Relaxed structures: Fddd TiSi2(111) on Fm-3m LaTe(100)

4 cells of TiSi2(111) on 4 of LaTe(100), with [1-10] along [011]; the film is strained by −3.3% and −3.9% in the plane and +1.7% along its normal. The learned potential PET-MAD placed the film on the substrate, for up to three pairs of terminations. DFT then relaxed up to 6 Å on each side of the interface, with the rest of the substrate held and the rest of the film rigid, and the same atoms of each slab alone.

The strained slab of Fddd TiSi2(111) alone (64 Si and 32 Ti atoms), relaxed in r2SCAN+rVV10:
96
Lattice="4.5725 0 0 0 18.2899 0 0 0 28" pbc="T T F"
Si 1.903 1.9 6.872
Si 0.759 6.472 6.872
Si 4.189 11.045 6.872
Si 3.046 15.617 6.872
Si 4.13 4.548 7.52
Si 2.987 9.121 7.52
Si 1.844 13.693 7.52
Si 0.7 18.266 7.52
Ti 4.124 2.151 7.922
Ti 2.981 6.723 7.922
Ti 1.838 11.296 7.922
Ti 0.695 15.869 7.922
Ti 1.876 4.038 8.668
Ti 0.733 8.611 8.668
Ti 4.162 13.183 8.668
Ti 3.019 17.756 8.668
Si 1.82 1.593 9.259
Si 0.677 6.166 9.259
Si 4.106 10.738 9.259
Si 2.963 15.311 9.259
Si 4.155 3.483 10.04
Si 3.012 8.056 10.04
Si 1.869 12.628 10.04
Si 0.726 17.201 10.04
Si 4.135 1.034 10.375
Si 2.992 5.606 10.375
Si 1.849 10.179 10.375
Si 0.706 14.751 10.375
Si 1.907 2.948 11.302
Si 0.764 7.521 11.302
Si 4.193 12.093 11.302
Si 3.05 16.666 11.302
Ti 1.822 0.489 11.671
Ti 0.679 5.061 11.671
Ti 4.108 9.634 11.671
Ti 2.965 14.206 11.671
Ti 4.178 2.344 12.559
Ti 3.035 6.916 12.559
Ti 1.892 11.489 12.559
Ti 0.749 16.061 12.559
Si 2.971 4.469 12.93
Si 1.827 9.042 12.93
Si 0.684 13.614 12.93
Si 4.114 18.187 12.93
Si 1.882 1.767 13.844
Si 0.739 6.34 13.844
Si 4.168 10.912 13.844
Si 3.025 15.485 13.844
Si 0.731 3.913 14.159
Si 4.16 8.486 14.159
Si 3.017 13.058 14.159
Si 1.874 17.631 14.159
Si 4.212 1.21 15.064
Si 3.069 5.782 15.064
Si 1.926 10.355 15.064
Si 0.783 14.927 15.064
Ti 3.006 3.34 15.442
Ti 1.863 7.912 15.442
Ti 0.72 12.485 15.442
Ti 4.149 17.057 15.442
Ti 1.919 0.62 16.31
Ti 0.776 5.192 16.31
Ti 4.205 9.765 16.31
Ti 3.062 14.337 16.31
Si 0.683 2.722 16.676
Si 4.113 7.294 16.676
Si 2.969 11.867 16.676
Si 1.826 16.439 16.676
Si 4.198 0.068 17.618
Si 3.054 4.64 17.618
Si 1.911 9.213 17.618
Si 0.768 13.785 17.618
Si 3.034 2.203 17.932
Si 1.891 6.776 17.932
Si 0.748 11.348 17.932
Si 4.177 15.921 17.932
Si 0.823 4.087 18.682
Si 4.252 8.66 18.682
Si 3.109 13.232 18.682
Si 1.966 17.805 18.682
Ti 0.739 1.647 19.282
Ti 4.168 6.219 19.282
Ti 3.025 10.792 19.282
Ti 1.882 15.364 19.282
Ti 3.066 3.517 20.054
Ti 1.923 8.09 20.054
Ti 0.78 12.662 20.054
Ti 4.209 17.235 20.054
Si 3.095 1.134 20.476
Si 1.952 5.707 20.476
Si 0.809 10.279 20.476
Si 4.238 14.852 20.476
Si 0.723 3.795 21.053
Si 4.152 8.367 21.053
Si 3.009 12.939 21.053
Si 1.866 17.512 21.053
